Relaxed structures from a DFT study of Re on W's site beside an adatom of H in free-standing monolayer 2H-WSe2

They can include metastable forms and reference structures, such as a clean host or a free molecule. Learned potentials proposed many of the starting structures, and made any amorphous part.

A slab (HReSe72W35, charge +1, net moment 1 μB), relaxed in r2SCAN+rVV10:
109
Lattice="19.7951 0 0 -9.8975 17.143 0 0 0 19" pbc="T T F"
Se -0.002 1.929 7.666
Se 3.3 1.867 7.731
Se 6.587 1.905 7.696
Se 9.887 1.908 7.669
Se 13.185 1.909 7.656
Se 16.486 1.91 7.656
Se 1.657 4.748 7.693
Se 4.947 4.749 7.695
Se -1.652 4.777 7.658
Se 8.241 4.763 7.681
Se 11.537 4.768 7.666
Se 14.837 4.77 7.655
Se -3.302 7.625 7.664
Se 0.006 7.618 7.67
Se 3.305 7.612 7.683
Se 6.6 7.618 7.686
Se 9.893 7.625 7.68
Se 13.189 7.627 7.669
Se -4.952 10.481 7.679
Se -1.648 10.477 7.671
Se 1.656 10.473 7.674
Se 4.958 10.474 7.683
Se 8.258 10.484 7.695
Se 11.541 10.486 7.696
Se -6.602 13.345 7.725
Se -3.303 13.336 7.691
Se 0 13.332 7.671
Se 3.303 13.329 7.67
Se 6.614 13.333 7.693
Se 9.931 13.352 7.731
Se -4.961 16.188 7.725
Se -1.655 16.191 7.679
Se 1.643 16.19 7.664
Se 4.934 16.185 7.658
Se 8.225 16.18 7.666
Se -8.27 16.203 7.841
W 9.9 0.003 9.335
W 13.192 0.005 9.325
W 16.475 -0.001 9.322
Re 19.684 0.064 9.309
W -1.659 2.875 9.322
W 8.248 2.859 9.348
W 11.542 2.86 9.329
W 14.834 2.864 9.319
W -0.006 5.715 9.338
W 9.895 5.716 9.341
W 13.192 5.717 9.329
W 16.489 5.716 9.325
W -1.648 8.569 9.333
W 1.652 8.568 9.341
W 4.95 8.57 9.35
W 11.546 8.57 9.348
W 14.845 8.568 9.335
W -3.294 11.422 9.345
W 0.004 11.426 9.337
W 3.303 11.428 9.341
W -1.641 14.284 9.345
W 1.653 14.285 9.333
W 4.945 14.29 9.338
W 6.611 0 9.362
W 1.641 2.844 9.37
W 4.946 2.855 9.375
W 3.302 5.711 9.355
W 6.598 5.712 9.353
W 8.249 8.573 9.353
W -6.592 11.417 9.362
W 6.602 11.427 9.355
W 9.898 11.432 9.375
W -8.222 14.259 9.442
W -4.934 14.278 9.383
W 8.255 14.299 9.37
W -6.562 17.134 9.442
Se -0.033 1.929 10.999
Se 6.613 1.909 11.028
Se 9.905 1.906 11.004
Se 13.193 1.91 10.991
Se 16.478 1.915 10.983
Se -1.663 4.771 10.997
Se 1.64 4.77 11.015
Se 4.951 4.77 11.028
Se 8.253 4.763 11.014
Se 11.548 4.761 10.999
Se 14.84 4.763 10.991
Se -3.299 7.614 10.996
Se -0.002 7.619 11.003
Se 3.297 7.622 11.015
Se 6.598 7.619 11.017
Se 9.899 7.614 11.014
Se 13.199 7.612 11.004
Se -4.934 10.456 11.013
Se -1.64 10.467 11.004
Se 1.652 10.475 11.004
Se 4.945 10.477 11.015
Se 8.242 10.47 11.028
Se 11.55 10.461 11.028
Se -3.268 13.316 11.023
Se 0.012 13.33 11.004
Se 3.298 13.335 11.003
Se 6.586 13.337 11.015
Se -1.625 16.187 11.013
Se 1.654 16.193 10.996
Se 4.934 16.198 10.997
Se 8.21 16.207 10.999
H -9.245 16.766 11.004
Se 3.299 1.92 11.061
Se -6.545 13.274 11.064
Se 9.884 13.326 11.061
Se -4.871 16.174 11.064
Se -7.92 16.001 11.345

A slab (HReSe72W35, charge +2), relaxed in HSE06:
109
Lattice="19.7233 0 0 -9.8616 17.0809 0 0 0 19" pbc="T T F"
Se 3.289 1.896 7.748
Se 6.576 1.9 7.743
Se 9.863 1.9 7.745
Se -1.641 4.743 7.747
Se 1.645 4.746 7.743
Se 4.935 4.745 7.744
Se 8.22 4.746 7.745
Se 11.505 4.745 7.746
Se 14.792 4.744 7.746
Se -3.287 7.591 7.745
Se 0.003 7.594 7.745
Se 3.292 7.592 7.75
Se 13.147 7.592 7.747
Se -1.642 10.441 7.746
Se -3.287 13.287 7.746
Se 0.003 13.289 7.75
Se -4.932 16.133 7.748
Se -1.643 16.136 7.746
Se 0.003 1.88 7.774
Se 13.149 1.896 7.754
Se 16.436 1.896 7.76
Se 6.58 7.593 7.755
Se 9.86 7.593 7.755
Se -4.934 10.441 7.75
Se 1.652 10.443 7.756
Se 4.941 10.442 7.772
Se 8.219 10.443 7.78
Se 11.502 10.439 7.762
Se -6.579 13.291 7.76
Se 3.296 13.291 7.773
Se 6.576 13.286 7.816
Se 9.849 13.289 7.803
Se -8.235 16.141 7.779
Se 1.648 16.136 7.756
Se 4.934 16.128 7.777
Se 8.227 16.131 7.821
Re 0.012 0.007 9.438
W 3.288 -0.001 9.418
W 6.573 0.005 9.409
W 9.86 0.006 9.412
W 13.149 0.005 9.428
W 16.427 0.012 9.442
W -1.638 2.849 9.419
W 4.934 2.847 9.408
W 8.218 2.847 9.408
W 11.504 2.849 9.412
W 1.646 2.851 9.412
W 14.791 2.852 9.417
W -3.287 5.691 9.409
W 0.003 5.694 9.408
W 3.29 5.688 9.409
W 6.576 5.691 9.412
W 9.862 5.691 9.412
W 13.149 5.693 9.41
W -4.931 8.54 9.41
W -1.643 8.54 9.407
W 1.646 8.539 9.412
W 4.934 8.531 9.421
W 8.22 8.536 9.429
W 11.507 8.536 9.418
W -6.575 11.388 9.421
W -3.287 11.39 9.409
W 0.001 11.39 9.412
W 3.288 11.387 9.43
W 9.87 11.375 9.445
W -8.208 14.247 9.439
W -4.926 14.238 9.414
W -1.645 14.238 9.409
W 1.638 14.24 9.421
W 6.578 11.371 9.457
W 4.92 14.245 9.457
W 8.215 14.232 9.491
Se 0.012 1.907 11.071
Se 3.295 1.905 11.076
Se 6.577 1.9 11.073
Se 9.859 1.902 11.075
Se 13.142 1.91 11.081
Se 16.431 1.925 11.091
Se 4.933 4.742 11.073
Se 8.219 4.741 11.074
Se 11.506 4.745 11.075
Se -1.64 4.754 11.076
Se 1.645 4.75 11.075
Se 14.792 4.752 11.076
Se -3.285 7.592 11.071
Se -0.001 7.593 11.072
Se 3.283 7.581 11.076
Se 6.574 7.577 11.085
Se 9.868 7.579 11.083
Se 13.155 7.587 11.076
Se -4.923 10.436 11.075
Se -1.644 10.437 11.072
Se 1.635 10.433 11.081
Se 4.911 10.406 11.1
Se 8.229 10.412 11.111
Se 11.526 10.419 11.093
Se 9.941 13.246 11.12
Se -6.55 13.285 11.087
Se -3.282 13.286 11.074
Se -0.01 13.286 11.077
Se 3.25 13.283 11.1
Se -4.922 16.134 11.078
Se -1.646 16.136 11.072
Se 1.632 16.14 11.083
Se -8.213 16.155 11.085
Se 4.915 16.154 11.112
Se 8.235 16.224 11.093
Se 6.423 13.198 11.181
H 7.93 14.006 11.257

A slab (HReSe72W35, charge +2), relaxed in HSE06:
109
Lattice="19.7233 0 0 -9.8616 17.0809 0 0 0 19" pbc="T T F"
Se 0.013 1.891 7.205
Se 3.294 1.901 7.192
Se 6.577 1.901 7.179
Se 9.862 1.901 7.179
Se 13.148 1.9 7.192
Se 16.429 1.906 7.185
Se -1.64 4.738 7.193
Se 1.648 4.748 7.182
Se 4.935 4.745 7.179
Se 8.22 4.746 7.179
Se 11.505 4.745 7.179
Se 14.79 4.747 7.182
Se -3.287 7.589 7.181
Se 0.001 7.591 7.18
Se 3.289 7.589 7.182
Se 6.578 7.589 7.179
Se 9.863 7.59 7.178
Se 13.149 7.591 7.18
Se -4.932 10.439 7.181
Se -1.643 10.438 7.181
Se 1.645 10.438 7.181
Se 4.931 10.432 7.184
Se 8.22 10.436 7.191
Se 11.507 10.434 7.181
Se -6.578 13.291 7.193
Se -3.287 13.286 7.18
Se 0 13.286 7.181
Se 3.29 13.286 7.194
Se 6.566 13.271 7.184
Se 9.865 13.274 7.184
Se -8.218 16.147 7.205
Se -4.926 16.133 7.182
Se -1.644 16.134 7.182
Se 1.639 16.135 7.184
Se 4.914 16.131 7.185
Se 8.226 16.136 7.288
W 6.574 0.006 8.845
W 9.859 0.006 8.845
W 8.22 2.848 8.843
W 4.94 2.852 8.848
W 11.501 2.851 8.847
W 0.007 5.695 8.848
W 3.293 5.69 8.846
W 6.577 5.694 8.843
W 9.863 5.694 8.843
W 13.147 5.694 8.845
W 16.432 5.691 8.848
W -4.931 8.54 8.843
W -1.643 8.537 8.844
W 1.644 8.539 8.844
W 4.935 8.535 8.845
W 8.22 8.534 8.846
W 11.505 8.538 8.844
W -3.289 11.388 8.844
W 0.001 11.388 8.844
W 3.289 11.38 8.848
W 13.145 11.384 8.847
W -4.926 14.239 8.848
W -1.644 14.234 8.844
W 1.639 14.238 8.849
Re 0.065 0.037 8.876
W 16.359 0.041 8.867
W -1.633 2.834 8.858
W 1.647 2.858 8.856
W 14.794 2.859 8.855
W 6.568 11.381 8.855
W 9.873 11.382 8.853
W 8.216 14.146 8.866
W -8.224 14.249 8.858
W 4.939 14.238 8.86
W -6.563 17.077 8.857
W 3.279 17.077 8.856
Se 8.225 16.135 10.349
Se 0.02 1.917 10.521
Se 3.304 1.907 10.515
Se 6.582 1.902 10.511
Se 9.859 1.902 10.511
Se 13.139 1.906 10.512
Se 16.422 1.928 10.535
Se 4.938 4.748 10.511
Se 8.221 4.746 10.507
Se 11.503 4.748 10.51
Se -1.64 4.751 10.51
Se 1.651 4.759 10.517
Se 14.786 4.758 10.515
Se -3.287 7.593 10.508
Se 0.001 7.595 10.51
Se 3.289 7.59 10.507
Se 6.577 7.587 10.51
Se 9.864 7.587 10.509
Se 13.149 7.592 10.507
Se -4.929 10.437 10.508
Se -1.644 10.438 10.505
Se 1.641 10.436 10.51
Se 4.925 10.424 10.514
Se 8.221 10.425 10.511
Se 11.514 10.426 10.515
Se -6.568 13.284 10.509
Se -3.284 13.283 10.51
Se -0.003 13.284 10.51
Se 3.279 13.28 10.51
Se 6.551 13.254 10.536
Se 9.881 13.256 10.534
Se -8.191 16.139 10.521
Se -4.914 16.131 10.517
Se -1.644 16.133 10.507
Se 1.628 16.133 10.515
Se 4.893 16.126 10.537
H 8.328 16.195 11.822

A slab (HReSe72W35, charge +1, net moment 1 μB), relaxed in HSE06:
109
Lattice="19.7233 0 0 -9.8616 17.0809 0 0 0 19" pbc="T T F"
Se 0.001 1.913 7.223
Se 3.294 1.901 7.227
Se 6.583 1.9 7.235
Se 9.87 1.899 7.249
Se 8.225 4.748 7.245
Se 1.645 4.756 7.233
Se 4.937 4.751 7.235
Se -0.002 7.592 7.247
Se 3.29 7.596 7.244
Se 6.58 7.597 7.249
Se -3.287 13.282 7.246
Se -8.205 16.125 7.223
Se -4.92 16.126 7.232
Se -1.637 16.131 7.244
Se 13.156 1.897 7.268
Se 16.432 1.869 7.291
Se -1.649 4.735 7.259
Se 11.51 4.745 7.256
Se 14.793 4.736 7.266
Se -3.29 7.587 7.256
Se 9.864 7.595 7.256
Se 13.148 7.59 7.259
Se -4.936 10.437 7.255
Se -1.645 10.437 7.251
Se 1.647 10.441 7.252
Se 4.935 10.444 7.259
Se 8.222 10.444 7.267
Se 11.499 10.443 7.265
Se -6.585 13.285 7.258
Se 0.005 13.286 7.252
Se 3.296 13.29 7.267
Se 6.586 13.298 7.297
Se 9.835 13.295 7.291
Se 1.651 16.132 7.259
Se 4.948 16.135 7.297
Se 8.228 16.138 7.342
Re 0.067 0.039 8.838
W 6.574 0.003 8.899
W 9.861 0.002 8.912
W 13.142 0.005 8.933
W 4.936 2.849 8.892
W 8.22 2.848 8.905
W 11.506 2.848 8.921
W 14.794 2.845 8.939
W 18.086 2.831 8.926
W 1.643 2.853 8.888
W -3.287 5.69 8.922
W 0.005 5.692 8.907
W 3.29 5.691 8.9
W 6.576 5.694 8.905
W 9.863 5.694 8.915
W 13.149 5.692 8.923
W -4.931 8.54 8.919
W -1.644 8.538 8.913
W 1.644 8.538 8.909
W 4.932 8.538 8.912
W 8.22 8.539 8.921
W 11.505 8.541 8.922
W -6.577 11.389 8.921
W -3.289 11.387 8.912
W -0.001 11.386 8.913
W 3.287 11.386 8.922
W 6.575 11.378 8.932
W 9.861 11.389 8.938
W -4.93 14.239 8.906
W -1.645 14.234 8.908
W 1.643 14.234 8.922
W 4.925 14.231 8.949
W 11.496 14.246 8.925
W -6.569 17.077 8.887
W 8.213 14.237 8.991
W 6.575 17.074 8.991
Se 0.017 1.869 10.54
Se 3.291 1.9 10.548
Se -8.234 16.16 10.54
Se 6.572 1.9 10.561
Se 9.855 1.899 10.575
Se 13.139 1.904 10.595
Se 16.44 1.92 10.614
Se -1.632 4.744 10.577
Se 1.649 4.74 10.563
Se 4.932 4.741 10.562
Se 8.215 4.743 10.571
Se 11.502 4.746 10.582
Se 14.793 4.752 10.59
Se -3.284 7.592 10.58
Se 0.002 7.588 10.571
Se 3.287 7.584 10.568
Se 6.573 7.584 10.575
Se 9.862 7.587 10.582
Se 13.15 7.592 10.583
Se -4.928 10.44 10.58
Se -1.645 10.437 10.574
Se 1.639 10.432 10.576
Se 4.923 10.424 10.584
Se 8.219 10.426 10.595
Se 11.512 10.434 10.59
Se -6.568 13.295 10.576
Se -3.288 13.288 10.571
Se -0.008 13.283 10.576
Se 3.271 13.275 10.595
Se 6.553 13.251 10.61
Se 9.883 13.277 10.613
Se -4.931 16.138 10.562
Se -1.65 16.134 10.568
Se 1.628 16.131 10.584
Se 4.891 16.13 10.61
Se 8.125 16.078 10.787
H 7.126 15.503 11.777

A slab (HReSe72W35, charge +1, net moment 1 μB), relaxed in HSE06:
109
Lattice="19.7233 0 0 -9.8616 17.0809 0 0 0 19" pbc="T T F"
Se 16.438 1.927 7.247
Se 4.907 16.119 7.247
Se 0.003 1.861 7.332
Se 3.282 1.897 7.295
Se 6.569 1.899 7.286
Se 9.855 1.899 7.274
Se 13.143 1.901 7.266
Se -1.636 4.742 7.289
Se 1.641 4.736 7.299
Se 4.928 4.744 7.291
Se 8.214 4.747 7.283
Se 11.5 4.75 7.274
Se 14.79 4.756 7.27
Se -3.285 7.592 7.284
Se 0.003 7.589 7.292
Se 3.288 7.589 7.295
Se 6.573 7.593 7.291
Se 9.858 7.596 7.285
Se 13.147 7.596 7.28
Se -4.933 10.441 7.287
Se -1.642 10.437 7.288
Se 1.647 10.436 7.292
Se 4.936 10.441 7.299
Se 8.217 10.442 7.296
Se 11.503 10.442 7.289
Se -6.578 13.289 7.293
Se -3.288 13.284 7.287
Se 0 13.282 7.285
Se 3.293 13.282 7.292
Se 6.592 13.292 7.313
Se 9.852 13.296 7.316
Se -8.242 16.142 7.33
Se -4.932 16.129 7.287
Se -1.647 16.131 7.282
Se 1.635 16.13 7.274
Se 8.241 16.136 7.344
W 6.573 0.001 8.947
W 9.86 0.003 8.939
W 13.147 0 8.928
W 16.39 0.021 8.873
W 8.217 2.848 8.943
W 11.501 2.849 8.933
W 14.789 2.854 8.924
W 9.86 5.694 8.943
W 13.147 5.695 8.938
W 16.433 5.689 8.942
W 11.505 8.54 8.947
W 14.791 8.539 8.945
W -3.287 11.386 8.949
W -1.643 14.235 8.946
W 1.643 14.238 8.944
W 3.297 0 8.957
W 1.641 2.839 8.968
W 4.929 2.846 8.954
W 18.08 2.841 8.952
W -0.001 5.692 8.956
W 3.287 5.688 8.957
W 6.574 5.693 8.951
W -1.644 8.538 8.95
W 1.644 8.539 8.956
W 4.933 8.539 8.957
W 8.218 8.54 8.954
W -6.576 11.389 8.953
W 0.001 11.387 8.95
W 3.288 11.388 8.956
W 6.58 11.39 8.966
W 9.864 11.381 8.959
W -8.21 14.235 8.969
W -4.931 14.234 8.953
W 4.939 14.24 8.954
W 8.223 14.243 9.004
Re 9.866 17.065 9.009
Se -0.009 1.898 10.621
Se 3.296 1.898 10.625
Se 6.58 1.898 10.61
Se 9.865 1.9 10.602
Se 13.148 1.9 10.587
Se 16.419 1.883 10.586
Se -1.652 4.743 10.612
Se 1.641 4.747 10.623
Se 4.934 4.744 10.617
Se 8.221 4.743 10.608
Se 11.505 4.742 10.6
Se 14.787 4.74 10.599
Se -3.29 7.587 10.607
Se -0.003 7.592 10.617
Se 3.287 7.59 10.618
Se 6.576 7.588 10.617
Se 9.864 7.587 10.61
Se 13.149 7.587 10.606
Se -4.929 10.434 10.61
Se -1.644 10.437 10.612
Se 1.642 10.44 10.616
Se 4.928 10.436 10.62
Se 8.221 10.431 10.624
Se 11.512 10.429 10.616
Se -6.562 13.28 10.624
Se -3.282 13.284 10.611
Se 0.002 13.289 10.609
Se 3.285 13.293 10.611
Se 6.556 13.281 10.635
Se 9.879 13.263 10.633
Se -8.195 16.137 10.617
Se -4.918 16.129 10.617
Se -1.639 16.134 10.606
Se 1.647 16.14 10.6
Se 4.94 16.148 10.592
Se 8.32 16.094 10.757
H 9.377 15.544 11.753

A slab (HReSe72W35), relaxed in HSE06:
109
Lattice="19.7233 0 0 -9.8616 17.0809 0 0 0 19" pbc="T T F"
Se -0.014 1.938 7.199
Se 3.292 1.9 7.219
Se 6.583 1.898 7.24
Se 1.643 4.761 7.231
Se 4.936 4.752 7.24
Se -8.19 16.099 7.199
Se -4.917 16.122 7.231
Se 9.871 1.899 7.26
Se 13.159 1.897 7.276
Se 16.432 1.864 7.304
Se -1.653 4.746 7.258
Se 8.225 4.748 7.255
Se 11.511 4.745 7.269
Se 14.795 4.734 7.279
Se -3.291 7.59 7.268
Se -0.003 7.598 7.254
Se 3.29 7.599 7.252
Se 6.58 7.599 7.26
Se 9.865 7.596 7.269
Se 13.148 7.591 7.272
Se -4.934 10.435 7.268
Se -1.643 10.438 7.261
Se 1.648 10.444 7.262
Se 4.936 10.448 7.268
Se 8.223 10.447 7.276
Se 11.498 10.446 7.279
Se -6.578 13.276 7.258
Se -3.283 13.279 7.254
Se 0.008 13.286 7.262
Se 3.301 13.293 7.276
Se 6.594 13.31 7.313
Se 9.831 13.298 7.303
Se -1.636 16.13 7.252
Se 1.655 16.132 7.268
Se 4.963 16.137 7.313
Se 8.223 16.135 7.317
Re 0.068 0.04 8.767
W 6.572 0 8.903
W 9.862 0 8.92
W 13.145 0.005 8.939
W -1.636 2.845 8.917
W 1.633 2.848 8.872
W 4.931 2.847 8.891
W 8.218 2.847 8.912
W 11.508 2.846 8.93
W 14.793 2.841 8.949
W -3.284 5.693 8.931
W 0.003 5.694 8.908
W 3.287 5.691 8.903
W 6.574 5.693 8.912
W 9.862 5.694 8.925
W 13.151 5.693 8.934
W -4.93 8.541 8.932
W -1.643 8.54 8.923
W 1.644 8.54 8.916
W 4.931 8.54 8.92
W 8.219 8.542 8.93
W 11.506 8.542 8.934
W -6.573 11.39 8.931
W -3.287 11.387 8.923
W 0 11.387 8.922
W 3.288 11.389 8.93
W 6.577 11.38 8.939
W 9.857 11.39 8.948
W -8.216 14.24 8.917
W -4.929 14.236 8.907
W -1.643 14.234 8.916
W 1.646 14.233 8.93
W -6.577 17.071 8.872
W 4.926 14.231 8.961
W 8.211 14.272 9.012
W 6.604 17.055 9.012
Se 0.006 1.829 10.51
Se 3.276 1.891 10.533
Se -8.275 16.171 10.509
Se 6.564 1.898 10.563
Se 9.853 1.897 10.581
Se 13.142 1.9 10.605
Se 16.454 1.92 10.614
Se -1.628 4.742 10.579
Se 1.643 4.725 10.558
Se 4.926 4.735 10.563
Se 8.212 4.741 10.577
Se 11.502 4.745 10.591
Se 14.797 4.749 10.598
Se -3.282 7.593 10.591
Se 0.004 7.586 10.577
Se 3.285 7.581 10.574
Se 6.57 7.584 10.581
Se 9.86 7.588 10.591
Se 13.15 7.592 10.595
Se -4.927 10.442 10.591
Se -1.642 10.439 10.584
Se 1.641 10.432 10.583
Se 4.925 10.427 10.591
Se 8.216 10.431 10.605
Se 11.512 10.439 10.598
Se -6.569 13.3 10.579
Se -3.29 13.291 10.577
Se -0.006 13.285 10.583
Se 3.273 13.277 10.605
Se 6.559 13.256 10.617
Se 9.89 13.289 10.614
Se -4.947 16.141 10.558
Se -1.653 16.135 10.574
Se 1.631 16.132 10.591
Se 4.898 16.133 10.618
Se 8.101 16.064 10.869
H 7.039 15.45 11.801

A slab (HReSe72W35, charge -1, net moment 1 μB), relaxed in r2SCAN+rVV10:
109
Lattice="19.7951 0 0 -9.8975 17.143 0 0 0 19" pbc="T T F"
Se 0.001 2.03 7.169
Se 3.297 1.908 7.268
Se 6.604 1.899 7.29
Se 9.913 1.898 7.31
Se 13.223 1.894 7.329
Se 14.858 4.745 7.319
Se -1.659 4.783 7.298
Se 1.658 4.805 7.268
Se 4.954 4.766 7.283
Se 8.259 4.756 7.303
Se 11.561 4.751 7.316
Se -3.303 7.628 7.308
Se -0.003 7.642 7.291
Se 3.303 7.637 7.291
Se 6.604 7.618 7.304
Se 9.905 7.613 7.314
Se 13.202 7.611 7.318
Se -4.956 10.477 7.317
Se -1.652 10.486 7.308
Se 1.653 10.49 7.307
Se 4.951 10.481 7.312
Se 8.247 10.468 7.325
Se 11.543 10.47 7.328
Se -6.605 13.325 7.302
Se -3.302 13.334 7.308
Se 0.006 13.34 7.31
Se 3.316 13.343 7.332
Se 6.606 13.336 7.345
Se 9.868 13.313 7.349
Se -8.256 16.157 7.283
Se -4.952 16.183 7.285
Se -1.645 16.189 7.305
Se 1.669 16.188 7.32
Se 16.515 1.858 7.351
Se 4.999 16.188 7.364
Se 8.319 16.181 7.45
Re 0.11 0.227 8.824
W -1.595 2.866 8.946
W 1.625 2.889 8.912
W 4.946 2.858 8.94
W 0.008 5.737 8.947
W 3.304 5.729 8.946
W -6.614 17.133 8.929
W 8.251 2.848 8.963
W 11.559 2.848 8.981
W 14.868 2.851 8.995
W -3.299 5.727 8.974
W 6.599 5.706 8.959
W 9.904 5.706 8.974
W 13.208 5.704 8.982
W -4.945 8.571 8.98
W -1.648 8.579 8.968
W 1.65 8.578 8.961
W 4.947 8.568 8.967
W 8.25 8.557 8.978
W 11.552 8.557 8.983
W -6.598 11.437 8.984
W -3.301 11.431 8.974
W -0.001 11.436 8.973
W 3.301 11.426 8.981
W 6.588 11.416 8.99
W 9.893 11.408 9.002
W 11.537 14.23 8.981
W -4.959 14.289 8.965
W -1.649 14.286 8.97
W 1.65 14.284 8.985
W 4.958 14.274 9.019
W -3.309 17.141 8.957
W 0.005 17.139 8.974
W 3.309 17.137 8.995
W 8.23 14.214 9.067
W 6.635 17.105 9.067
Se 0.021 1.92 10.615
Se 3.278 1.908 10.582
Se 6.584 1.904 10.616
Se 9.896 1.9 10.636
Se -1.629 4.77 10.614
Se 1.654 4.769 10.602
Se 4.942 4.753 10.612
Se 8.245 4.751 10.627
Se 11.553 4.754 10.642
Se 14.863 4.762 10.648
Se -3.29 7.627 10.642
Se 0.005 7.624 10.626
Se 3.296 7.616 10.625
Se 6.593 7.603 10.63
Se 9.899 7.605 10.643
Se 13.205 7.61 10.645
Se -4.947 10.479 10.643
Se -1.649 10.481 10.636
Se 1.645 10.473 10.635
Se 4.939 10.455 10.646
Se -3.306 13.342 10.631
Se -0.007 13.335 10.642
Se -8.33 16.211 10.559
Se -4.981 16.203 10.618
Se -1.662 16.194 10.63
Se 1.645 16.188 10.649
Se 13.209 1.903 10.654
Se 16.545 1.923 10.657
Se 8.239 10.448 10.655
Se 11.557 10.458 10.652
Se -6.592 13.342 10.651
Se 3.287 13.322 10.658
Se 6.567 13.275 10.697
Se 9.921 13.292 10.685
Se 4.937 16.184 10.682
Se 8.189 16.107 10.876
H 7.137 15.476 11.831

A slab (HReSe72W35, charge -1, net moment 1 μB), relaxed in r2SCAN+rVV10:
109
Lattice="19.7951 0 0 -9.8975 17.143 0 0 0 19" pbc="T T F"
Se 3.316 1.914 7.241
Se 6.608 1.9 7.243
Se 9.906 1.899 7.243
Se 13.206 1.897 7.247
Se 1.645 4.767 7.225
Se 4.952 4.763 7.238
Se 8.253 4.758 7.232
Se 11.557 4.756 7.238
Se 14.859 4.751 7.245
Se -3.295 7.608 7.242
Se -0.003 7.609 7.244
Se 3.297 7.614 7.232
Se 6.597 7.615 7.22
Se 9.905 7.614 7.22
Se 13.205 7.615 7.23
Se -4.948 10.48 7.23
Se -1.652 10.474 7.236
Se 1.643 10.474 7.231
Se 4.937 10.47 7.212
Se 8.247 10.469 7.201
Se 11.555 10.476 7.215
Se -3.303 13.337 7.244
Se -0.003 13.333 7.24
Se 3.296 13.338 7.23
Se 6.576 13.317 7.182
Se 9.917 13.324 7.171
Se -6.606 13.358 7.227
Se -4.953 16.189 7.227
Se -1.65 16.19 7.245
Se 1.656 16.188 7.247
Se 8.203 16.194 7.182
Se 0.014 1.841 7.332
Se 16.512 1.871 7.29
Se -1.642 4.733 7.254
Se 4.963 16.204 7.27
Se -8.324 16.264 7.33
W 8.251 14.287 8.777
W 3.36 0.035 8.917
W 13.191 0.003 8.92
W -1.643 2.855 8.942
W 1.714 2.902 8.914
W 4.961 2.861 8.905
W 8.257 2.858 8.903
W 11.554 2.854 8.907
W 14.842 2.856 8.916
W -3.291 5.705 8.912
W 0.006 5.705 8.912
W 3.291 5.714 8.901
W 6.606 5.719 8.893
W 9.902 5.716 8.893
W 13.204 5.715 8.901
W -4.95 8.573 8.897
W -1.65 8.572 8.903
W 1.652 8.571 8.897
W 4.951 8.575 8.886
W 8.251 8.572 8.876
W 11.55 8.575 8.885
W -6.601 11.442 8.886
W -3.301 11.426 8.9
W -0.003 11.426 8.9
W 3.299 11.427 8.888
W 6.595 11.424 8.862
W 9.891 11.435 8.861
W -4.958 14.296 8.903
W -1.649 14.285 8.906
W 1.65 14.279 8.905
W 4.956 14.274 8.89
W 11.516 14.267 8.885
W -3.307 17.133 8.908
W 0.002 17.138 8.909
W 6.657 17.093 8.979
Re 9.664 17.069 8.989
Se 6.605 7.629 10.549
Se 9.898 7.628 10.549
Se 4.96 10.485 10.547
Se 8.248 10.484 10.528
Se 11.534 10.491 10.54
Se 6.644 13.351 10.512
Se 9.849 13.354 10.525
Se -8.295 16.222 10.522
Se 0.04 1.89 10.559
Se 3.325 1.922 10.585
Se 6.61 1.905 10.568
Se 9.902 1.904 10.57
Se 13.196 1.905 10.583
Se 16.487 1.916 10.599
Se -1.642 4.764 10.592
Se 1.656 4.78 10.594
Se 4.959 4.773 10.562
Se 8.253 4.768 10.56
Se 11.549 4.767 10.562
Se 14.847 4.766 10.576
Se -3.301 7.622 10.566
Se 0.003 7.622 10.564
Se 3.308 7.625 10.557
Se 13.193 7.627 10.558
Se -4.961 10.483 10.557
Se -1.652 10.477 10.567
Se 1.655 10.477 10.559
Se -6.626 13.345 10.556
Se -3.307 13.331 10.564
Se 0 13.327 10.569
Se 3.312 13.324 10.558
Se -4.944 16.181 10.594
Se -1.651 16.188 10.571
Se 1.646 16.18 10.576
Se 4.932 16.165 10.583
Se 8.203 16.294 10.867
H 18.17 0.42 11.829
